Relaxed structures: Im-3m Na(100) on P63/mmc Hf(10-11)

3 cells of Na(100) on 3 of Hf(10-11), with [01-1] along [2-1-1-3]; the film is strained by +5.0% and −0.7% in the plane and −2.7% along its normal. The learned potential PET-MAD placed the film on the substrate, for up to three pairs of terminations. DFT then relaxed up to 6 Å on each side of the interface, with the rest of the substrate held and the rest of the film rigid, and the same atoms of each slab alone.

The interface (Hf30Na18), relaxed in r2SCAN+rVV10:
48
Lattice="1.5914 5.7287 0 -9.5482 0 0 0 0 35.84" pbc="T T F"
Hf -6.365 1.159 7.102
Hf -3.182 1.159 7.102
Hf 0.001 1.159 7.102
Hf -6.37 4.307 7.47
Hf -3.187 4.307 7.47
Hf -0.004 4.307 7.47
Hf -7.954 2.428 9.353
Hf -4.772 2.428 9.353
Hf -1.589 2.428 9.353
Hf -7.96 5.523 9.827
Hf -4.777 5.523 9.827
Hf -1.594 5.523 9.827
Hf -6.365 3.735 11.84
Hf -3.183 3.735 11.84
Hf 0 3.735 11.84
Hf -7.957 1.092 12.243
Hf -4.774 1.092 12.243
Hf -1.591 1.092 12.243
Hf -7.962 5.047 14.249
Hf -4.777 5.057 14.267
Hf -1.591 5.064 14.262
Hf -6.359 2.427 14.686
Hf -3.185 2.441 14.692
Hf -0.003 2.424 14.668
Hf -7.996 0.55 16.603
Hf -4.771 0.568 16.625
Hf -1.593 0.574 16.605
Hf -7.957 3.647 16.983
Hf -4.779 3.694 17.039
Hf -1.563 3.69 17.007
Na -6.541 1.232 19.383
Na -3.126 1.9 19.451
Na 1.194 5.588 19.543
Na -2.46 4.927 20.158
Na 0.131 2.695 20.254
Na -5.795 3.988 20.7
Na -6.847 1.077 22.888
Na -3.067 2.753 22.896
Na 0.557 4.988 22.914
Na -3.924 0.072 24.966
Na -0.211 1.981 24.966
Na -6.046 3.891 24.966
Na -6.854 1.012 26.99
Na -3.14 2.921 26.99
Na 0.573 4.831 26.99
Na -3.936 0.061 29.022
Na -0.223 1.97 29.022
Na -6.058 3.88 29.022

The strained slab of Im-3m Na(100) alone (Na18), relaxed in r2SCAN+rVV10:
18
Lattice="1.5914 5.7287 0 -9.5482 0 0 0 0 24" pbc="T T F"
Na -6.858 1.006 6.928
Na -3.144 2.916 6.928
Na 0.569 4.825 6.928
Na -3.941 0.055 9.005
Na -0.228 1.964 9.005
Na -6.063 3.874 9.005
Na -6.857 1.009 10.997
Na -3.144 2.919 10.997
Na 0.569 4.828 10.997
Na -3.937 0.057 13.016
Na -0.224 1.966 13.016
Na -6.059 3.876 13.016
Na -6.867 0.997 15.04
Na -3.153 2.906 15.04
Na 0.56 4.816 15.04
Na -3.949 0.046 17.072
Na -0.236 1.956 17.072
Na -6.071 3.865 17.072
